Relaxed structures from a DFT study of these cases:
- tetrakis(dimethylamido)zirconium adsorbed on a full inhibitor layer of butanethiol (bound by BuSH → C4H9S* + ½ H2; 6.1 per nm²) on bare Cu(111)
- the reaction [C4H9S]* + Zr(NMe2)4 → NMe2* + [C4H9S]Zr(NMe2)3* (Zr(NMe2)4 = tetrakis(dimethylamido)zirconium) at a full inhibitor layer of butanethiol (bound by BuSH → C4H9S* + ½ H2; 6.1 per nm²) on bare Cu(111)
- the reaction Zr(NMe2)4 → C8H23N4Zr* + H* (by C-H scission; Zr(NMe2)4 = tetrakis(dimethylamido)zirconium) at a full inhibitor layer of butanethiol (bound by BuSH → C4H9S* + ½ H2; 6.1 per nm²) on bare Cu(111)
- tetrakis(dimethylamido)zirconium adsorbed on a full inhibitor layer of butanethiol (bound by BuSH → C4H9S* + ½ H2; 6.1 per nm²), less one molecule per cell, on bare Cu(111)
- the reaction Zr(NMe2)4 → C8H23N4Zr* + H* (by C-H scission; Zr(NMe2)4 = tetrakis(dimethylamido)zirconium) at a full inhibitor layer of butanethiol (bound by BuSH → C4H9S* + ½ H2; 6.1 per nm²), less one molecule per cell, on bare Cu(111)
- the reaction [C4H9S]* + Zr(NMe2)4 → NMe2* + [C4H9S]Zr(NMe2)3 (Zr(NMe2)4 = tetrakis(dimethylamido)zirconium) at a full inhibitor layer of butanethiol (bound by BuSH → C4H9S* + ½ H2; 6.1 per nm²), less one molecule per cell, on bare Cu(111)
- the reaction Zr(NMe2)4 → Zr(NMe2)3* + NMe2* (Zr(NMe2)4 = tetrakis(dimethylamido)zirconium) at a full inhibitor layer of butanethiol (bound by BuSH → C4H9S* + ½ H2; 6.1 per nm²), less one molecule per cell, on bare Cu(111)

They can include metastable forms and reference structures, such as a clean host or a free molecule. Learned potentials proposed many of the starting structures, and made any amorphous part.

A slab (C40Cu108H96N4S8Zr, net moment 0.9 μB), relaxed in r2SCAN+rVV10 with the first 54 atoms held:
257
Lattice="13.0813 0 0 -6.5407 11.3288 0 0 0 32.5" pbc="T T F"
Cu 2.907 0 6
Cu 7.267 0 6
Cu 11.628 0 6
Cu 0.727 1.259 6
Cu 5.087 1.259 6
Cu 9.448 1.259 6
Cu -1.454 2.518 6
Cu 2.907 2.518 6
Cu 7.267 2.518 6
Cu 0.727 3.776 6
Cu 5.087 3.776 6
Cu 9.448 3.776 6
Cu -1.454 5.035 6
Cu 2.907 5.035 6
Cu 7.267 5.035 6
Cu -3.634 6.294 6
Cu 0.727 6.294 6
Cu 5.087 6.294 6
Cu -1.454 7.553 6
Cu 2.907 7.553 6
Cu 7.267 7.553 6
Cu -3.634 8.811 6
Cu 0.727 8.811 6
Cu 5.087 8.811 6
Cu -5.814 10.07 6
Cu -1.453 10.07 6
Cu 2.907 10.07 6
Cu 1.454 0 8.056
Cu 5.814 0 8.056
Cu 10.174 0 8.056
Cu -0.727 1.259 8.056
Cu 3.634 1.259 8.056
Cu 7.994 1.259 8.056
Cu 1.454 2.518 8.056
Cu 5.814 2.518 8.056
Cu 10.174 2.518 8.056
Cu -0.727 3.776 8.056
Cu 3.634 3.776 8.056
Cu 7.994 3.776 8.056
Cu -2.907 5.035 8.056
Cu 1.454 5.035 8.056
Cu 5.814 5.035 8.056
Cu -0.727 6.294 8.056
Cu 3.634 6.294 8.056
Cu 7.994 6.294 8.056
Cu -2.907 7.553 8.056
Cu 1.454 7.553 8.056
Cu 5.814 7.553 8.056
Cu -5.087 8.811 8.056
Cu -0.727 8.811 8.056
Cu 3.634 8.811 8.056
Cu -2.907 10.07 8.056
Cu 1.454 10.07 8.056
Cu 5.814 10.07 8.056
Cu 2.172 1.248 10.135
Cu 6.527 1.245 10.137
Cu 10.885 1.244 10.133
Cu 0.001 2.522 10.09
Cu 4.362 2.526 10.118
Cu 8.717 2.521 10.102
Cu 2.187 3.748 10.088
Cu 6.521 3.749 10.105
Cu 10.893 3.746 10.088
Cu -0.031 5.025 10.077
Cu 4.34 5.025 10.128
Cu 8.723 5.027 10.102
Cu -2.19 6.306 10.088
Cu 2.184 6.298 10.084
Cu 6.519 6.303 10.104
Cu 0.002 7.528 10.096
Cu 4.362 7.521 10.114
Cu 8.72 7.529 10.105
Cu -2.193 8.809 10.138
Cu 2.169 8.802 10.135
Cu 6.53 8.806 10.133
Cu -4.36 10.066 10.093
Cu 0.001 10.063 10.101
Cu 4.362 10.062 10.092
Cu -2.175 11.318 10.1
Cu 2.18 11.314 10.095
Cu 6.543 11.315 10.095
Cu 0.733 1.29 12.144
Cu -1.435 2.569 12.136
Cu 0.727 3.802 12.13
Cu -1.468 5.03 12.087
Cu 2.862 5.026 12.142
Cu 7.285 5.03 12.056
Cu 0.727 6.253 12.133
Cu -1.436 7.489 12.142
Cu 5.093 8.775 12.146
Cu -5.804 10.123 12.136
Cu 2.913 10.119 12.132
Cu -3.625 11.266 12.137
Cu 0.736 11.262 12.141
Cu 5.093 11.263 12.138
Cu 5.097 1.279 12.162
Cu 9.45 1.271 12.152
Cu 2.895 2.575 12.171
Cu 7.266 2.586 12.155
Cu 5.088 3.788 12.221
Cu 9.466 3.753 12.175
Cu -3.615 6.306 12.18
Cu 5.09 6.269 12.219
Cu 2.893 7.473 12.159
Cu 7.267 7.475 12.155
Cu -3.631 8.79 12.154
Cu 0.73 8.767 12.155
Cu -1.444 10.115 12.154
H 1.444 5.026 13.132
S 3.559 1.235 13.904
S 12.28 1.241 13.894
S 7.895 1.262 13.904
S -0.797 8.794 13.923
S 3.544 8.817 13.884
S 7.898 8.796 13.906
S 10.08 5.024 14.016
S 5.022 5.034 14.151
H 7.224 4.143 14.599
H 7.227 5.913 14.608
H -0.852 4.124 14.68
H -0.834 5.898 14.667
C -1.409 5.019 14.972
C 6.683 5.027 14.95
H 0.996 0.379 15.245
H 5.387 9.585 15.225
H 9.747 0.519 15.253
H 5.418 0.57 15.283
H 0.93 2.144 15.304
H 5.13 2.323 15.34
H 9.565 2.282 15.294
H -3.511 7.737 15.27
H 0.918 7.834 15.322
H 5.225 7.817 15.264
C 4.678 8.761 15.34
H -3.323 9.5 15.264
H 1.04 9.596 15.259
C 0.326 1.235 15.359
C 4.652 1.341 15.395
C 9.026 1.332 15.366
C -4.046 8.687 15.363
C 0.344 8.763 15.383
C -1.666 5.032 16.466
C 6.618 5.019 16.467
H 11.974 0.25 16.611
C -0.498 1.162 16.628
C 8.225 1.216 16.65
H 8.561 4.143 16.606
H 8.568 5.878 16.62
C -4.846 8.781 16.649
C 3.882 8.856 16.626
H 3.283 9.775 16.618
H 3.347 0.189 16.653
H 7.689 0.259 16.656
C 3.838 1.171 16.664
H 3.04 1.919 16.687
H 7.453 1.995 16.675
H 11.874 1.998 16.653
H -2.296 4.179 16.743
H -2.227 5.933 16.741
H 3.171 8.023 16.677
H 7.471 7.996 16.663
H -1.202 8.064 16.702
C -0.454 8.865 16.669
H -5.39 9.734 16.666
H -1.018 9.807 16.668
H 6.059 4.139 16.813
H 6.067 5.899 16.823
H 0.29 5.801 16.949
H 0.173 4.058 16.968
C 8.039 5.01 17.023
C -0.361 4.972 17.249
H 3.461 4.843 17.364
H 1.097 0.375 17.844
H 9.907 0.585 17.838
H -3.166 9.408 17.842
H 1.214 9.552 17.845
H 5.499 9.66 17.805
H 5.54 0.617 17.868
C 0.361 1.186 17.885
C 4.687 1.303 17.927
C 9.099 1.322 17.896
H 0.946 2.111 17.902
H 9.587 2.304 17.912
H -3.485 7.689 17.91
H 0.937 7.83 17.949
H 5.374 7.922 17.856
C -3.974 8.67 17.897
C 0.423 8.798 17.916
C 4.775 8.84 17.862
H 5.111 2.314 17.967
H 2.053 3.88 18.143
C 2.967 4.444 18.246
C 8.158 4.997 18.538
C -0.589 5.005 18.753
H 9.208 5.019 18.845
H 7.712 4.095 18.968
H 5.554 4.771 19.005
H 7.664 5.862 18.989
H -1.234 4.181 19.072
H -1.074 5.938 19.055
H 4.668 6.31 19.051
H 3.491 0.016 19.208
H 7.88 0.113 19.226
H 12.108 0.122 19.232
C 3.896 1.032 19.201
C -0.456 1.083 19.163
C 8.31 1.117 19.183
H 11.865 1.867 19.206
H 3.248 8.125 19.225
C -4.764 8.87 19.184
C 3.981 8.935 19.157
C -0.368 9.006 19.201
H -5.21 9.867 19.222
H 3.428 9.877 19.211
H -0.853 9.986 19.208
H 3.052 1.722 19.291
H 7.48 1.825 19.251
H 0.351 4.923 19.304
H 7.501 8.147 19.262
H -1.156 8.255 19.305
N 3.5 4.593 19.473
C 4.762 5.323 19.514
H 0.182 1.191 20.04
H 4.629 8.876 20.036
H 4.522 1.147 20.091
H 8.939 1.251 20.067
H -4.129 8.754 20.066
H 0.274 8.943 20.082
H 5.091 5.49 20.553
H 6.24 3.254 20.85
H 1.518 6.501 20.751
Zr 3.162 4.19 21.514
H 2.314 7.891 21.494
H -0.556 2.887 21.583
C 1.849 6.917 21.711
H 0.097 4.511 21.827
H 1.012 0.923 21.873
N 1.536 2.98 21.903
C 6.126 2.982 21.901
H 6.302 1.898 21.983
C 0.193 3.468 22.14
H 2.718 1.262 22.178
H 0.948 7.11 22.314
C 1.702 1.618 22.371
N 4.815 3.346 22.38
N 2.768 6.02 22.378
H 6.925 3.484 22.467
H -0.076 3.414 23.207
H 1.512 1.533 23.453
H 3.797 7.523 23.451
C 3.263 6.575 23.616
C 4.606 2.98 23.766
H 4.717 1.897 23.929
H 3.592 3.25 24.092
H 3.959 5.884 24.098
H 2.448 6.784 24.326
H 5.309 3.493 24.438

A slab (C40Cu108H96N4S8Zr), relaxed in r2SCAN+rVV10 with the first 54 atoms held:
257
Lattice="13.0813 0 0 -6.5407 11.3288 0 0 0 32.5" pbc="T T F"
Cu 2.907 0 6
Cu 7.267 0 6
Cu 11.628 0 6
Cu 0.727 1.259 6
Cu 5.087 1.259 6
Cu 9.448 1.259 6
Cu -1.454 2.518 6
Cu 2.907 2.518 6
Cu 7.267 2.518 6
Cu 0.727 3.776 6
Cu 5.087 3.776 6
Cu 9.448 3.776 6
Cu -1.454 5.035 6
Cu 2.907 5.035 6
Cu 7.267 5.035 6
Cu -3.634 6.294 6
Cu 0.727 6.294 6
Cu 5.087 6.294 6
Cu -1.454 7.553 6
Cu 2.907 7.553 6
Cu 7.267 7.553 6
Cu -3.634 8.811 6
Cu 0.727 8.811 6
Cu 5.087 8.811 6
Cu -5.814 10.07 6
Cu -1.453 10.07 6
Cu 2.907 10.07 6
Cu 1.454 0 8.056
Cu 5.814 0 8.056
Cu 10.174 0 8.056
Cu -0.727 1.259 8.056
Cu 3.634 1.259 8.056
Cu 7.994 1.259 8.056
Cu 1.454 2.518 8.056
Cu 5.814 2.518 8.056
Cu 10.174 2.518 8.056
Cu -0.727 3.776 8.056
Cu 3.634 3.776 8.056
Cu 7.994 3.776 8.056
Cu -2.907 5.035 8.056
Cu 1.454 5.035 8.056
Cu 5.814 5.035 8.056
Cu -0.727 6.294 8.056
Cu 3.634 6.294 8.056
Cu 7.994 6.294 8.056
Cu -2.907 7.553 8.056
Cu 1.454 7.553 8.056
Cu 5.814 7.553 8.056
Cu -5.087 8.811 8.056
Cu -0.727 8.811 8.056
Cu 3.634 8.811 8.056
Cu -2.907 10.07 8.056
Cu 1.454 10.07 8.056
Cu 5.814 10.07 8.056
Cu 2.162 1.239 10.143
Cu 6.525 1.244 10.133
Cu 10.882 1.233 10.103
Cu 0.02 2.526 10.099
Cu 4.341 2.522 10.1
Cu 8.724 2.522 10.105
Cu 6.518 3.744 10.099
Cu 2.144 3.754 10.138
Cu 10.883 3.793 10.057
Cu 4.351 5.022 10.08
Cu 8.714 5.021 10.085
Cu -2.174 6.268 10.118
Cu 2.182 6.29 10.079
Cu 6.528 6.294 10.098
Cu -0.018 7.532 10.066
Cu 4.364 7.532 10.1
Cu 8.733 7.509 10.108
Cu -2.191 8.793 10.14
Cu 2.168 8.809 10.124
Cu 6.535 8.796 10.141
Cu -4.361 10.047 10.098
Cu 0 10.072 10.102
Cu 4.37 10.071 10.105
Cu -2.184 11.311 10.092
Cu 2.175 11.32 10.1
Cu 6.545 11.313 10.122
Cu -0.042 4.994 10.16
Cu -1.475 2.578 11.96
Cu 0.755 6.301 12.03
Cu 5.095 1.283 12.137
Cu 7.261 2.573 12.147
Cu 9.472 3.765 12.149
Cu 2.894 5.027 12.076
Cu 7.283 5.004 12.07
Cu -1.441 7.421 12.124
Cu 2.898 7.482 12.139
Cu 0.705 8.787 12.138
Cu -1.464 10.128 12.138
Cu 2.908 10.124 12.125
Cu -3.656 11.247 12.13
Cu 0.704 1.296 12.192
Cu 9.455 1.282 12.159
Cu 2.891 2.551 12.159
Cu 5.091 3.777 12.179
Cu 9.486 6.221 12.168
Cu 5.123 6.288 12.163
Cu 7.284 7.439 12.158
Cu -3.628 8.743 12.157
Cu 5.088 8.801 12.155
Cu -5.816 10.091 12.153
Cu 0.732 11.288 12.167
Cu 5.086 11.316 12.184
Cu 0.756 3.86 12.367
S 3.615 1.143 13.892
S -2.688 4.896 13.9
S 7.912 8.707 13.922
S -0.872 8.826 13.881
S 3.494 8.788 13.89
S 7.985 1.224 13.95
S 4.584 5.074 13.992
S 12.356 1.146 14.057
Cu -1.023 3.411 14.14
H -0.005 6.273 14.232
N 0.719 4.3 14.397
H 1.748 6.15 14.587
C 0.76 5.702 14.772
H 1.673 2.541 15.01
H 6.411 3.936 15.083
H 8.472 4.032 15.056
H 6.544 5.696 15.235
H 5.239 7.713 15.153
H -3.299 7.829 15.186
H 1.018 8.207 15.248
H 0.755 9.95 15.245
H 5.345 0.173 15.251
H 5.371 1.937 15.327
C 1.597 3.581 15.304
H 2.614 3.998 15.301
C 5.857 4.85 15.31
C 9.238 4.758 15.327
C 0.256 8.982 15.336
H 6.777 10.695 15.324
H 2.917 11.202 15.298
H 1.246 0.794 15.423
C 9.065 0.888 15.423
C 4.721 1.06 15.374
H 9.908 1.581 15.366
H 8.766 5.741 15.403
C -4.047 8.599 15.391
C 4.601 8.577 15.352
H 5.229 9.468 15.395
H -3.525 9.559 15.444
C 0.215 0.446 15.486
H 0.555 5.833 15.852
H -1.091 4.583 16.233
H 1.218 3.639 16.344
H 7.708 7.358 16.54
C 9.905 4.374 16.644
H -1.877 6.094 16.6
H 3.205 7.48 16.557
H -1.139 7.941 16.584
C 8.231 8.316 16.647
C 3.782 8.412 16.617
C -0.536 8.853 16.623
H 3.276 0.131 16.667
H 7.403 0.37 16.672
C 3.912 1.025 16.658
C 8.262 1.05 16.7
H 3.232 1.885 16.684
H 7.838 2.061 16.733
H 10.046 3.288 16.68
H 4.54 3.914 16.728
C 5.209 4.781 16.681
H 3.047 9.221 16.68
H -1.25 9.681 16.702
C -0.44 0.827 16.799
H -0.675 1.901 16.789
H 4.574 5.662 16.829
H 7.444 9.07 16.752
H 11.682 0.305 16.893
C -1.835 5.041 16.897
H 9.204 4.623 17.453
H 6.851 3.8 17.672
H 6.927 5.546 17.724
C 6.237 4.698 17.806
H -3.244 7.496 17.825
H 5.403 7.623 17.801
H 0.997 7.922 17.805
H 1.042 9.668 17.838
H 5.484 0.19 17.862
C 4.795 1.038 17.901
H 1.359 1.125 17.922
H 5.426 1.933 17.886
C -3.991 8.295 17.908
C 4.647 8.414 17.874
C 0.359 8.812 17.856
H 5.206 9.357 17.924
H 3 11.138 17.915
C 0.449 0.525 18
C 9.064 0.795 17.974
H 9.886 1.518 18.044
H -3.422 9.23 17.973
H -5.767 10.808 17.967
C -1.362 4.917 18.333
H -0.338 5.279 18.458
H -1.415 3.883 18.687
H -2.015 5.529 18.992
H 7.695 7.175 19.143
H 3.261 7.298 19.108
C 3.829 8.233 19.145
H 3.388 0.08 19.25
H 7.41 0.119 19.208
C 8.2 0.873 19.228
C 3.999 0.987 19.199
C 5.593 4.687 19.185
H -1.08 7.936 19.23
C 8.276 8.102 19.181
C -0.421 8.813 19.162
C -0.241 0.808 19.326
H 3.321 1.841 19.28
H 7.713 1.849 19.311
H 4.911 3.84 19.291
H 7.567 8.922 19.328
H 3.107 9.045 19.269
H -1.056 9.699 19.252
H 11.942 0.195 19.446
H -0.551 1.856 19.379
H 5.013 5.599 19.35
H 8.948 3.841 19.826
H 6.337 4.616 19.982
H 4.463 8.206 20.035
H 0.252 8.789 20.023
H 8.789 0.714 20.135
H 4.657 0.998 20.072
H -4.154 8.051 20.06
H 0.417 0.614 20.177
H 1.538 4.842 20.277
H 8.883 5.429 20.595
H 10.588 2.151 20.717
H 0.081 4.011 20.824
C 9.037 4.354 20.796
C 0.859 4.724 21.134
H 1.976 7.186 21.19
H 8.203 4.025 21.433
N 10.324 4.125 21.421
Zr -1.764 5.896 21.458
N 0.272 5.988 21.537
C 10.596 2.729 21.651
H -1.266 8.684 21.913
H -2.869 9.416 21.866
H 1.423 4.252 21.952
C 1.265 6.932 21.989
H 11.573 2.604 22.123
H 9.843 2.282 22.317
H 0.796 7.857 22.328
N -2.837 7.36 22.37
H 8.232 8.002 22.436
C -2.247 8.683 22.401
H 1.847 6.526 22.83
H 8.514 6.322 22.934
C -4.155 7.332 22.964
H -2.107 9.044 23.43
H -4.124 7.65 24.015

A slab (C40Cu108H96N4S8Zr), relaxed in r2SCAN+rVV10 with the first 54 atoms held:
257
Lattice="13.0813 0 0 -6.5407 11.3288 0 0 0 32.5" pbc="T T F"
Cu 2.907 0 6
Cu 7.267 0 6
Cu 11.628 0 6
Cu 0.727 1.259 6
Cu 5.087 1.259 6
Cu 9.448 1.259 6
Cu -1.454 2.518 6
Cu 2.907 2.518 6
Cu 7.267 2.518 6
Cu 0.727 3.776 6
Cu 5.087 3.776 6
Cu 9.448 3.776 6
Cu -1.454 5.035 6
Cu 2.907 5.035 6
Cu 7.267 5.035 6
Cu -3.634 6.294 6
Cu 0.727 6.294 6
Cu 5.087 6.294 6
Cu -1.454 7.553 6
Cu 2.907 7.553 6
Cu 7.267 7.553 6
Cu -3.634 8.811 6
Cu 0.727 8.811 6
Cu 5.087 8.811 6
Cu -5.814 10.07 6
Cu -1.453 10.07 6
Cu 2.907 10.07 6
Cu 1.454 0 8.056
Cu 5.814 0 8.056
Cu 10.174 0 8.056
Cu -0.727 1.259 8.056
Cu 3.634 1.259 8.056
Cu 7.994 1.259 8.056
Cu 1.454 2.518 8.056
Cu 5.814 2.518 8.056
Cu 10.174 2.518 8.056
Cu -0.727 3.776 8.056
Cu 3.634 3.776 8.056
Cu 7.994 3.776 8.056
Cu -2.907 5.035 8.056
Cu 1.454 5.035 8.056
Cu 5.814 5.035 8.056
Cu -0.727 6.294 8.056
Cu 3.634 6.294 8.056
Cu 7.994 6.294 8.056
Cu -2.907 7.553 8.056
Cu 1.454 7.553 8.056
Cu 5.814 7.553 8.056
Cu -5.087 8.811 8.056
Cu -0.727 8.811 8.056
Cu 3.634 8.811 8.056
Cu -2.907 10.07 8.056
Cu 1.454 10.07 8.056
Cu 5.814 10.07 8.056
Cu 2.16 1.235 10.137
Cu 6.523 1.238 10.128
Cu 10.88 1.226 10.096
Cu 0.017 2.523 10.099
Cu 4.34 2.516 10.098
Cu 8.721 2.516 10.097
Cu 2.141 3.748 10.138
Cu 6.517 3.736 10.099
Cu 10.885 3.787 10.055
Cu 4.347 5.013 10.08
Cu 8.712 5.017 10.08
Cu -2.176 6.263 10.115
Cu 2.178 6.285 10.078
Cu 6.523 6.286 10.093
Cu -0.021 7.526 10.066
Cu 4.36 7.525 10.097
Cu 8.729 7.503 10.102
Cu -2.196 8.788 10.134
Cu 2.167 8.802 10.122
Cu 6.531 8.79 10.137
Cu -4.368 10.041 10.095
Cu -0.004 10.062 10.098
Cu 4.369 10.065 10.104
Cu -2.187 11.305 10.087
Cu 2.172 11.311 10.094
Cu 6.543 11.306 10.123
Cu -0.042 4.992 10.153
Cu 11.597 2.563 11.962
Cu 0.746 6.294 12.034
Cu 5.091 1.272 12.128
Cu 9.453 1.274 12.144
Cu 7.261 2.565 12.148
Cu 9.467 3.762 12.13
Cu 2.889 5.023 12.077
Cu 7.281 4.998 12.066
Cu -1.447 7.426 12.121
Cu 7.28 7.43 12.144
Cu 2.894 7.47 12.14
Cu 0.708 8.778 12.135
Cu -1.473 10.119 12.136
Cu 2.905 10.123 12.123
Cu -3.659 11.24 12.118
Cu 0.707 1.289 12.185
Cu 2.892 2.547 12.159
Cu 5.095 3.767 12.18
Cu 9.48 6.222 12.164
Cu 5.118 6.281 12.157
Cu -3.639 8.738 12.15
Cu 5.083 8.792 12.152
Cu -5.82 10.084 12.163
Cu 0.724 11.274 12.153
Cu 5.083 11.309 12.184
Cu 0.746 3.855 12.357
S 3.605 1.153 13.882
S 7.98 1.22 13.927
S -2.71 4.894 13.885
S 7.877 8.716 13.919
S -0.843 8.833 13.879
S 3.483 8.793 13.88
S 12.379 1.139 14.048
S 4.607 5.065 13.988
Cu -1.04 3.411 14.138
H -0.044 6.258 14.237
N 0.698 4.288 14.387
H 1.7 6.148 14.626
C 0.713 5.686 14.786
H 1.657 2.528 14.987
H 8.572 3.804 15.044
H 6.489 4.094 15.147
H 5.335 2.107 15.248
H 2.613 3.983 15.244
H 6.512 5.866 15.228
H 5.209 7.77 15.209
H -3.217 8.148 15.182
H 0.78 9.98 15.229
H 5.402 0.34 15.258
C 4.735 1.2 15.35
H 9.901 1.689 15.314
C 1.595 3.57 15.275
C 9.232 4.632 15.306
C 5.877 4.98 15.328
H 1.023 8.232 15.28
C 0.271 9.019 15.344
H 2.962 11.296 15.305
H 1.271 0.749 15.404
C 9.081 0.973 15.4
H 8.634 5.542 15.393
C 4.564 8.636 15.369
C -4.062 8.813 15.372
H 5.186 9.532 15.388
H -3.684 9.84 15.382
H 6.741 10.689 15.364
C 0.228 0.443 15.489
H 0.484 5.79 15.862
H -1.745 5.972 16.162
H 1.245 3.637 16.322
H 10.668 3.486 16.399
C 3.946 1.181 16.646
C 10.012 4.351 16.578
H 8.046 7.384 16.642
H 3.153 7.582 16.597
H -1.11 8.003 16.624
C 3.733 8.512 16.631
C -0.533 8.932 16.627
H 3.324 0.279 16.678
H 7.448 0.449 16.684
C 8.285 1.154 16.678
H 3.256 2.031 16.67
H 7.832 2.153 16.685
H 4.555 4.044 16.735
C 5.205 4.925 16.687
C -4.792 8.454 16.654
H 7.329 8.978 16.7
H 3.001 9.327 16.665
H -1.267 9.747 16.657
C -0.406 0.902 16.785
H -0.527 1.993 16.757
H 4.544 5.792 16.801
H 11.666 0.485 16.863
C -2.229 5.531 17.039
H 9.311 4.052 17.371
H -2.89 6.301 17.452
H 6.844 4.006 17.741
H -0.504 4.38 17.652
H 5.479 2.112 17.836
C 6.198 4.887 17.845
H 6.864 5.757 17.786
H 5.346 7.757 17.847
H -2.973 8.349 17.798
H 0.999 9.853 17.826
H 5.529 0.367 17.853
H 1.416 0.95 17.918
C 9.118 0.968 17.944
C 4.844 1.22 17.879
H 1.014 8.106 17.869
C 4.592 8.551 17.892
C -3.971 8.778 17.899
C 0.346 8.975 17.872
H 5.151 9.495 17.914
H 3.052 11.307 17.925
C 0.411 0.528 18.016
H 9.938 1.694 17.951
H -3.824 9.862 17.957
C -1.175 5.142 18.06
H -6.002 10.77 18.059
H -0.562 5.996 18.36
H -1.638 4.738 18.966
H 8.323 7.186 19.135
C 8.291 1.113 19.216
C 4.062 1.205 19.185
H 3.363 2.046 19.236
C 5.494 4.862 19.196
H 3.199 7.484 19.165
C -4.611 8.27 19.182
C 3.773 8.415 19.169
C -0.451 9.006 19.169
H -1.138 9.857 19.196
H 3.473 0.288 19.282
H 7.499 0.361 19.261
C -0.23 1.026 19.304
H -0.36 2.111 19.266
H 7.811 2.096 19.259
H 4.827 4 19.27
H 4.886 5.76 19.33
H -1.052 8.099 19.295
H 3.058 9.237 19.268
H 7.49 8.727 19.351
H 11.862 0.583 19.45
H 1.616 5.48 19.847
H 8.639 4.404 19.871
H 6.2 4.81 20.026
H -3.978 8.478 20.049
H 0.212 9.084 20.034
H 8.908 1.005 20.111
H 4.726 1.268 20.051
H 4.409 8.413 20.058
H 0.38 0.791 20.18
H 10.672 2.994 20.172
H 0.51 4.181 20.299
C 1.123 4.99 20.7
C 8.744 4.69 20.929
H 8.309 5.685 21.045
C 10.731 3.373 21.203
H 1.602 7.593 21.186
H 1.911 4.547 21.326
N 10.129 4.685 21.33
N 0.316 5.926 21.446
H -1.29 3.396 21.487
H 8.146 3.98 21.52
H -2.704 9.922 21.738
H 10.241 2.639 21.858
Zr -1.649 6.127 21.93
C 1.102 7.022 21.981
H -1.026 9.442 22.002
H -4.535 8.242 22.307
N -2.431 7.944 22.413
C -2.04 9.332 22.387
H 0.466 7.725 22.539
H 1.871 6.668 22.681
C -3.773 7.759 22.937
H 9.053 6.691 22.997
H -2.08 9.781 23.39
H -3.867 8.16 23.955
